Relaxed structures: amorphous Ca50W28Zr22

A learned potential made each cell by melting and quenching, and DFT then relaxed it at 0 K.

A cell of the glass, with its volume free (Ca50W28Zr22), relaxed in r2SCAN:
100
Lattice="14.5244 0 0 0 14.5244 0 0 0 14.5244" pbc="T T T"
Ca 4.724 0.392 0.003
W 0.064 6.882 0.043
W 0.412 9.586 0.047
Ca 9.376 7.249 0.204
Ca 8.091 14.34 0.367
Ca 9.803 11.481 0.478
W 13.094 11.716 0.455
Zr 1.822 12.288 0.537
Ca 5.573 7.652 1.042
Zr 12.34 8.901 0.956
Zr 11.716 14.329 1.114
W 2.346 7.062 1.154
Ca 4.539 4.138 1.414
Zr 12.372 5.827 1.462
Zr 2.865 9.669 1.706
Ca 13.475 2.18 1.931
W 14.242 13.417 2.229
W 0.046 10.782 2.472
Ca 1.08 4.723 2.638
Ca 5.186 12.534 2.581
Ca 9.796 2.039 2.7
Zr 0.106 7.933 2.769
Ca 8.459 5.301 2.908
Ca 7.985 9.577 2.928
Ca 2.283 0.523 3.108
Ca 11.669 11.601 3.456
W 2.114 11.809 3.641
Ca 5.995 1.742 3.67
Ca 3.75 6.723 4.03
Ca 11.31 7.86 4.235
W 1.936 9.287 4.347
Ca 8.271 13.408 4.588
Ca 12.257 4.346 4.735
W 0.185 12.948 4.706
Ca 4.97 10.123 4.997
Ca 12.014 0.078 5.132
Zr 14.068 10.262 5.328
Ca 7.141 6.929 5.797
Ca 3.71 13.64 5.967
Ca 0.444 1.492 6.152
Ca 8.48 3.084 6.154
W 2.09 10.962 6.234
Ca 0.344 7.164 6.271
Ca 9.557 10.275 6.289
Ca 3.785 3.645 6.35
W 0.653 12.871 7.243
Ca 3.537 8.252 7.541
Zr 12.499 11.918 7.63
Zr 12.197 8.917 7.832
Ca 10.665 6.045 7.895
Ca 11.594 2.557 7.963
Ca 6.044 0.923 8.085
W 0.327 10.219 8.129
Ca 6.735 11.545 8.085
Ca 9.717 13.852 8.258
Ca 0.305 4.373 8.493
W 13.483 14.33 8.661
Ca 6.455 4.732 8.911
Ca 8.013 8.16 9.061
Ca 3.295 11.838 9.113
Ca 2.155 0.762 9.246
Zr 10.208 10.719 9.733
W 0.367 12.315 9.838
Zr 13.48 7.074 9.928
W 13.8 1.966 9.954
Ca 2.97 5.747 10.211
W 13.183 10.158 10.242
Zr 1.466 9.13 10.415
W 11.259 8.346 10.544
W 12.196 12.574 10.516
Zr 11.472 0.786 10.772
Ca 4.896 9.264 10.892
Ca 8.405 1.955 10.998
Ca 9.333 5.561 11.34
Ca 6.087 13.36 11.314
Zr 12.377 3.932 11.363
W 14.235 14.395 11.451
Ca 4.56 2.591 11.69
Zr 0.896 2.931 11.773
Zr 9.618 12.985 11.806
W 0.305 5.866 11.94
Zr 2.264 13.395 12.193
W 14.079 8.581 12.327
Ca 8.313 9.522 12.305
Ca 5.825 6.091 12.49
W 14.324 11.646 12.451
Zr 11.599 10.25 12.677
W 2.163 10.671 12.705
Zr 12.101 6.679 12.952
W 13.07 1.703 13.103
W 12.008 13.354 13.064
Zr 2.57 8.029 13.19
W 10.574 1.037 13.383
Zr 2.305 5.077 13.64
W 13.847 4.314 13.852
Ca 5.163 11.047 13.946
W 14.336 14.066 14.148
Ca 7.726 3.391 14.251
Zr 11.166 3.685 14.327
Ca 1.724 1.8 14.488

A cell of the glass, with its volume free (Ca50W28Zr22), relaxed in r2SCAN:
100
Lattice="14.5151 0 0 0 14.5151 0 0 0 14.5151" pbc="T T T"
Ca 12.514 13.186 0.225
Ca 5.97 2.807 0.39
Ca 9.253 0.618 1.015
W 2.905 3.93 1.11
W 10.141 10.104 1.105
Zr 3.928 10.933 1.114
Zr 0.693 11.216 1.157
W 3.267 1.447 1.407
Zr 2.857 6.807 1.398
Ca 11.586 3.924 1.613
Zr 14.263 8.111 1.556
W 3.472 13.477 1.607
Zr 0.496 5.138 1.661
Zr 11.187 7.534 1.693
Zr 8.073 7.627 1.685
W 5.114 8.475 1.873
Ca 7.307 11.292 2.038
Zr 0.903 14.268 2.09
W 12.387 10.238 2.271
Zr 5.552 5.773 2.437
W 2.356 9.27 2.636
Zr 5.898 0.649 2.983
Ca 12.519 0.821 3.134
Zr 10.73 12.3 3.065
W 4.308 3.043 3.235
Zr 1.119 2.591 3.302
Ca 7.878 3.648 3.303
W 13.696 12.341 3.362
W 2.117 11.975 3.554
W 4.938 12.837 3.615
Zr 9.647 9.444 3.675
W 2.575 5.182 3.755
Zr 13.148 5.843 3.824
W 6.666 8.632 3.913
W 0.044 9.861 3.9
Zr 9.887 6.397 4.036
W 1.123 7.363 4.038
W 4.482 10.386 3.997
W 3.23 0.585 4.145
W 12.348 8.249 4.194
Zr 4.148 7.5 4.505
W 7.062 6.331 4.812
W 0.939 14.094 4.894
Ca 8.873 0.477 4.988
W 4.986 4.772 5.117
W 0.635 4.437 5.299
Zr 12.117 10.632 5.427
Ca 11.947 3.255 5.454
W 2.378 9.62 5.46
Ca 7.256 11.663 5.472
W 2.848 3.207 5.735
Zr 5.561 2.187 5.833
Zr 12.862 13.621 5.838
W 0.508 11.521 5.915
W 5.359 14.182 5.889
Zr 3.411 12.315 6.179
Zr 0.344 1.792 6.454
W 3.057 0.743 6.737
Ca 8.61 4.216 6.847
Ca 8.728 8.4 6.753
Ca 14.261 8.53 6.85
Ca 2.389 6.345 6.996
Ca 11.695 6.517 6.959
Ca 5.195 9.387 7.222
Ca 10.045 12.452 7.45
W 1.12 13.549 7.433
Ca 5.852 5.861 7.748
Zr 13.365 11.843 8.162
Ca 7.243 0.79 8.405
Ca 11.333 1.499 8.473
Ca 2.068 10.448 8.614
Ca 3.489 3.158 8.822
Ca 14.203 4.39 8.751
Ca 3.94 13.84 9.411
Ca 11.088 9.573 9.68
Ca 7.408 11.691 9.888
Ca 0.388 0.748 10.05
Ca 10.409 5.298 10.262
Ca 7.39 7.917 10.323
Ca 3.633 7.302 10.402
Ca 14.236 7.846 10.459
Ca 6.707 4.071 10.823
Ca 11.444 13.264 10.876
Ca 0.208 11.596 11.238
Ca 4.178 10.927 11.632
Ca 8.355 0.948 11.875
Ca 11.78 2.31 12.433
Ca 3.706 2.09 12.518
Ca 1.724 5.104 12.707
Ca 9.763 8.136 13.038
Ca 9.214 11.923 13.333
Ca 12.805 5.969 13.389
Ca 2.048 13.511 13.394
Ca 1.956 8.883 13.505
Ca 12.624 9.869 13.549
Ca 5.314 6.214 13.647
Ca 6.558 9.452 13.673
Ca 8.875 4.799 13.99
Ca 5.762 13.637 13.952
Ca 0.345 2.229 14.399

A cell of the glass, with its volume free (Ca50W28Zr22), relaxed in r2SCAN:
100
Lattice="14.5845 0 0 0 14.5845 0 0 0 14.5845" pbc="T T T"
Ca 7.893 1.487 0.201
Zr 3.009 3.367 0.219
W 4.132 11.674 0.484
Ca 14.53 2.252 0.576
Zr 3.54 6.623 0.718
Ca 10.954 3.58 0.799
Ca 0.975 11.867 0.79
Zr 2.716 0.089 1.013
Ca 8.85 6.9 1.316
W 5.565 14.139 1.503
Zr 8.836 10.506 1.609
Ca 12.082 10.267 1.741
W 5.055 2.151 1.814
Ca 0.664 8.368 1.938
W 6.188 11.411 2.025
Ca 12.327 13.938 2.044
Zr 8.441 13.475 2.207
Zr 1.322 5.154 2.288
Zr 4.002 9.361 2.253
W 4.273 4.575 2.528
W 5.795 6.774 2.53
W 3.62 12.399 2.888
W 6.988 9.04 3.119
Zr 2.251 2.455 3.17
Zr 7.357 4.013 3.197
Ca 11.776 6.599 3.271
Ca 10.066 1.523 3.437
W 6.902 1.131 3.47
W 3.036 6.855 3.635
W 4.067 0.357 3.754
Ca 13.347 3.189 3.797
Ca 0.88 14.035 4.005
W 10.255 12.283 4.094
W 6.05 13.277 4.171
W 7.914 11.391 4.258
Zr 9.923 9.322 4.423
W 5.05 2.816 4.569
W 5.19 10.79 4.577
Zr 7.873 6.791 4.759
W 5.026 8.151 4.829
W 5.177 5.522 4.941
W 2.667 4.491 4.972
Ca 2.098 9.993 5.146
Ca 0.219 6.474 5.202
W 8.409 13.944 5.255
Ca 12.815 10.804 5.49
W 8.141 1.988 5.605
Ca 10.104 4.393 5.734
W 3.102 1.586 5.808
Zr 3.652 12.954 5.845
W 7.24 9.386 5.959
Ca 11.795 14.503 6.008
W 6.911 4.129 6.155
Zr 5.846 0.778 6.435
Zr 3.081 6.925 6.58
Ca 0.463 2.671 6.669
Zr 9.524 11.389 6.755
Ca 12.074 7.291 6.922
W 9.263 8.531 7
W 4.759 9.705 6.999
Zr 6.54 12.212 6.994
Zr 4.218 3.866 7.299
Zr 6.129 6.784 7.386
Ca 0.709 13.33 7.582
Ca 8.979 0.203 8.207
Zr 3.719 11.535 8.503
Ca 11.71 3.126 8.749
Ca 0.508 9.479 8.705
Zr 7.207 9.543 8.75
Ca 3.625 0.501 8.92
Ca 1.084 5.312 8.936
Ca 9.144 6.284 8.874
Ca 7.311 3.247 9.117
Ca 11.094 9.79 9.236
Ca 3.68 8.177 9.67
Ca 12.293 13.247 9.77
Ca 0.446 1.62 10.132
Ca 12.613 6.774 10.602
Ca 8.662 12.116 10.55
Ca 4.09 3.745 11.244
Ca 6.258 0.261 11.253
Ca 6.445 6.948 11.301
Ca 1.882 12.495 11.335
Ca 5.337 11.069 11.552
Ca 10.166 1.139 11.819
Ca 13.06 3.526 12.202
Ca 9.489 4.891 12.3
Ca 13.314 10.247 12.45
Ca 9.528 8.954 12.576
Zr 2.524 1.083 12.675
Ca 1.302 5.728 12.861
Ca 13.748 14.202 13.059
Ca 2.509 9.277 13.208
W 4.365 13.609 13.501
Ca 10.429 12.584 13.778
W 4.879 1.45 13.854
Zr 6.965 12.662 14.138
Ca 12.617 6.804 14.311
Ca 6.158 4.632 14.415
Ca 6.213 8.951 14.49

A cell of the glass, with its volume free (Ca50W28Zr22), relaxed in r2SCAN:
100
Lattice="14.5051 0 0 0 14.5051 0 0 0 14.5051" pbc="T T T"
W 0.054 4.909 0.085
W 12.817 2.79 0.154
Ca 10.712 0.222 0.37
Zr 4.756 6.038 0.377
Ca 11.224 8.797 0.642
Ca 1.292 10.291 0.66
Zr 1.161 2.34 0.841
W 12.027 5.483 0.793
Ca 8.87 11.63 0.774
Ca 4.759 12.422 0.899
Ca 7.314 8.178 1.055
Ca 7.277 0.71 1.367
W 3.795 3.602 1.507
Zr 9.591 6.03 1.815
W 1.911 5.221 2.099
Ca 1.714 13.798 2.244
Zr 13.318 1.2 2.374
Zr 10.953 3.188 2.39
Ca 14.114 7.486 2.374
Ca 12.65 11.955 2.353
Ca 7.128 4.191 2.498
W 13.763 4.153 2.483
Ca 3.813 8.725 2.569
Ca 4.635 1.69 3.626
Zr 4.281 5.505 3.576
Ca 6.964 11.286 3.608
Zr 1.299 2.639 3.73
Zr 11.759 5.652 4.016
Ca 10.235 9.111 4.11
Ca 10.224 14.236 4.09
Ca 0.918 10.533 4.707
Zr 12.803 2.856 4.836
Ca 6.942 7.392 4.754
Ca 4.003 12.739 4.827
W 14.432 5.121 4.903
Zr 1.967 7.127 5.009
Ca 9.378 3.571 5.316
Ca 0.015 14.297 5.485
Zr 2.618 4.252 5.727
Ca 7.153 0.314 6.094
Ca 13.217 8.059 6.274
Ca 4.37 9.505 6.314
Ca 12.003 11.787 6.581
Ca 5.845 4.31 6.656
Ca 8.264 10.992 6.795
Ca 3.244 1.098 6.881
Zr 12.564 4.979 7.24
W 3.481 6.59 7.217
Zr 0.271 2.868 7.262
Ca 9.606 6.534 7.344
W 0.688 5.818 7.415
Ca 11.478 1.156 7.48
W 1.7 8.152 7.802
Ca 1.844 12.095 7.946
W 2.616 4.007 8.463
Ca 5.346 12.647 8.671
Ca 8.456 2.808 8.857
Ca 6.907 8.331 8.939
Ca 9.02 13.636 9.231
Ca 10.618 9.467 9.321
Ca 14.174 9.914 9.476
Zr 11.464 4.022 9.624
Zr 4.685 5.586 9.627
Zr 1.528 1.452 9.821
Ca 5.006 2.019 9.786
W 13.455 2.071 9.782
W 0.076 4.247 9.817
W 1.9 6.453 9.813
Ca 13.35 13.462 9.915
Zr 13.345 6.761 10.046
Ca 3.759 9.097 9.96
Zr 7.597 5.516 10.45
W 10.457 6.423 10.553
W 2.649 3.905 11.033
Ca 11.154 1.435 11.696
Ca 2.392 12.354 11.799
W 9.539 4.47 11.88
W 11.629 8.079 12.004
W 3.368 6.518 12.141
W 5.931 6.776 12.147
Zr 1.2 8.435 12.075
Ca 10.405 11.981 12.051
W 0.746 5.608 12.154
Ca 8.466 8.634 12.226
Ca 6.621 12.451 12.151
Ca 7.554 1.849 12.32
W 5.056 4.312 12.256
Zr 0.347 2.631 12.391
Zr 12.437 4.586 12.39
Ca 13.262 10.585 12.9
Ca 3.723 1.31 13.221
Ca 4.476 9.278 13.438
W 10.348 6.382 13.491
W 13.482 7.162 13.525
W 7.517 5.288 13.641
Ca 14.07 14.138 13.655
W 2.687 4.303 13.794
W 5.916 3.376 14.399
Zr 9.599 3.561 14.445
W 1.923 6.977 14.432

A cell of the glass, with its volume free (Ca50W28Zr22), relaxed in r2SCAN:
100
Lattice="14.4913 0 0 0 14.4913 0 0 0 14.4913" pbc="T T T"
Zr 6.817 8.471 0.094
Ca 14.424 14.142 0.273
Ca 10.609 13.802 0.358
Ca 7.658 5.394 0.56
W 1.021 8.88 0.59
W 5.247 10.588 0.832
Ca 13.554 6.116 1.018
W 4.764 6.331 1.009
Ca 6.284 13.722 1.215
Ca 1.836 3.391 1.396
Ca 12.13 10.299 1.651
Ca 12.638 2.402 1.822
Ca 8.587 2.298 2.05
W 2.854 9.933 2.153
Zr 2.438 6.868 2.259
W 0.722 11.373 2.302
Ca 2.826 13.737 2.389
W 5.207 8.472 2.5
Ca 8.16 10.529 2.611
Ca 10.697 5.238 2.917
Ca 4.807 2.758 3.208
Zr 0.267 8.849 3.333
Ca 13.017 13.569 3.587
Ca 8.157 7.299 3.663
Zr 5.021 11.092 3.692
Zr 5.1 6.144 3.858
Ca 9.091 13.832 3.93
W 2.2 11.151 4.427
Ca 0.593 2.324 4.65
Zr 3.182 8.573 4.747
Ca 13.832 5.808 4.781
Ca 11.631 8.607 5
Ca 11.292 2.356 5.314
W 6.031 8.637 5.317
Ca 5.508 13.935 5.361
Zr 14.203 11.13 5.504
Ca 7.611 2.791 5.696
Ca 2.498 5.412 5.666
Zr 7.628 11.009 5.891
Ca 1.775 13.862 5.921
Ca 10.961 11.59 6.345
W 0.714 8.614 6.416
W 4.792 10.495 6.475
W 8.72 8.628 6.649
Ca 10.186 5.686 6.857
Ca 3.79 2.459 6.983
Ca 6.481 5.896 7.123
Zr 2.243 10.877 7.395
Ca 12.837 0.013 7.516
Ca 9.072 14.268 7.542
Zr 3.804 7.852 7.747
Zr 13.125 7.194 7.88
W 6.574 9.17 8.004
W 13.528 10.01 7.974
Ca 13.977 4.003 8.179
W 1.304 6.791 8.176
W 10.972 8.938 8.25
Ca 6.375 12.416 8.537
W 9.031 10.574 8.665
Zr 0.311 12.274 9.024
Ca 3.439 13.556 9.112
W 1.327 9.114 9.32
Ca 10.325 2.66 9.447
Zr 8.777 7.578 9.382
W 4.409 10.041 9.419
Ca 1.028 1.271 9.73
Ca 6.181 1.795 9.706
Zr 11.854 11.598 9.664
Ca 3.218 4.809 10.024
Zr 5.801 7.358 10.075
W 12.344 8.769 10.402
W 7.202 10.114 10.433
Zr 0.276 7.097 10.81
W 3.183 8.061 10.795
Ca 9.171 12.987 10.82
Ca 11.497 5.937 10.854
W 2.68 11.129 10.862
W 9.922 9.621 10.992
W 14.135 10.406 11.118
Ca 7.833 4.831 11.321
Ca 12.385 0.161 11.501
W 7.768 8.104 11.963
Zr 0.77 12.69 11.984
Ca 5.42 12.926 12.079
Zr 5.133 9.812 12.33
Ca 14.237 3.39 12.472
W 1.733 9.388 12.533
Zr 11.936 11.136 12.655
Zr 5.2 6.695 12.756
Ca 2.877 0.781 12.889
Ca 8.059 1.26 12.872
Zr 13.406 8.47 13.125
Ca 2.029 6.082 13.439
Ca 8.305 11.112 13.49
Ca 10.721 3.646 13.605
Ca 5.052 3.334 13.841
Ca 10.228 7.804 13.868
Zr 2.794 11.512 14.126
W 14.454 11.033 14.156
W 3.703 8.52 14.406

A cell of the glass, with its volume free (Ca50W28Zr22), relaxed in r2SCAN:
100
Lattice="14.5196 0 0 0 14.5196 0 0 0 14.5196" pbc="T T T"
Zr 4.737 13.428 0.434
Ca 10.507 3.171 0.496
Zr 8.047 13.549 0.946
Ca 13.756 1.907 1.133
Zr 1.547 13.796 1.232
Ca 11.352 7.184 1.279
Zr 3.544 1.662 1.395
Ca 1.558 8.108 1.577
Ca 4.953 6.984 1.834
Zr 10.859 14.242 1.945
Zr 3.091 11.182 1.961
W 8.177 1.878 2.112
Ca 8.304 8.884 2.087
Zr 12.017 11.029 2.318
W 0.173 11.285 2.26
W 6.123 0.565 2.509
Zr 5.688 3.485 2.674
Ca 2.073 4.381 2.725
Zr 6.225 12.025 2.794
W 9.426 11.952 2.934
W 13.591 13.628 2.909
W 3.708 13.953 3.053
Ca 8.68 4.824 3.298
Ca 12.734 4.539 3.513
Zr 1.148 1.19 3.662
W 10.004 1.671 3.761
Ca 13.509 8.406 3.883
W 1.451 12.811 3.95
W 8.353 14.034 3.982
Zr 4.978 9.599 4.064
W 4.174 1.864 4.344
Zr 1.793 10.001 4.48
Zr 12.537 1.352 4.606
W 11.51 13.213 4.616
W 8.347 10.39 4.689
W 11.133 10.605 4.868
W 3.881 11.959 4.87
Zr 7.284 2.061 5.037
W 13.669 11.478 4.987
W 5.574 14.084 5.007
Ca 10.393 7.534 5.124
Ca 2.912 6.934 5.197
Ca 6.931 7.554 5.375
W 2.892 14.492 5.718
W 6.424 11.628 5.844
W 14.416 14.137 5.768
W 9.261 12.508 5.969
W 9.85 0.714 6.243
Ca 5.453 4.47 6.227
Ca 2.027 3.07 6.372
Ca 10.16 3.87 6.381
W 1.746 12.124 6.62
Ca 14.123 5.764 6.788
Zr 3.669 10.015 6.895
W 7.348 14.072 6.883
Ca 0.105 9.284 7.241
W 11.628 11.29 7.246
W 11.898 13.994 7.168
Zr 5.09 1.349 7.304
Zr 9.137 10.089 7.365
W 13.895 12.321 7.589
Ca 13.379 2.143 7.707
W 8.006 1.953 7.848
Zr 4.614 12.87 7.77
Zr 6.253 9.657 7.905
Ca 11.468 8.124 8.402
Ca 8.125 6.269 8.57
W 7.257 12.042 8.627
Ca 1.808 0.165 8.676
Zr 9.674 13.132 8.842
Ca 3.612 7.064 8.924
Zr 10.389 1.494 9.093
Ca 11.762 4.85 9.484
Zr 7.175 0.335 9.741
Ca 1.419 11.204 9.808
Ca 5.196 3.439 10.097
Ca 1.333 4.027 10.192
Ca 13.186 14.119 10.273
Ca 8.597 9.735 10.539
Ca 12.143 10.832 10.466
Ca 4.758 10.614 10.582
Ca 14.325 7.456 10.667
Ca 8.688 3.575 11.146
Ca 4.234 14.347 11.318
Ca 6.264 7.093 11.747
Ca 12.607 2.73 11.984
Ca 7.215 12.581 12.114
Ca 10.599 7.007 12.254
Ca 9.964 0.179 12.485
Ca 2.768 8.059 12.707
Ca 1.51 1.339 12.875
Ca 2.1 11.707 13.273
Ca 3.748 4.545 13.619
Ca 6.503 1.77 13.856
Ca 14.323 5.391 13.941
Ca 13.628 9.482 13.902
Ca 9.952 10.896 14.059
Ca 13.12 13.121 14.099
Ca 5.704 10.109 14.362
Ca 7.637 5.279 14.509
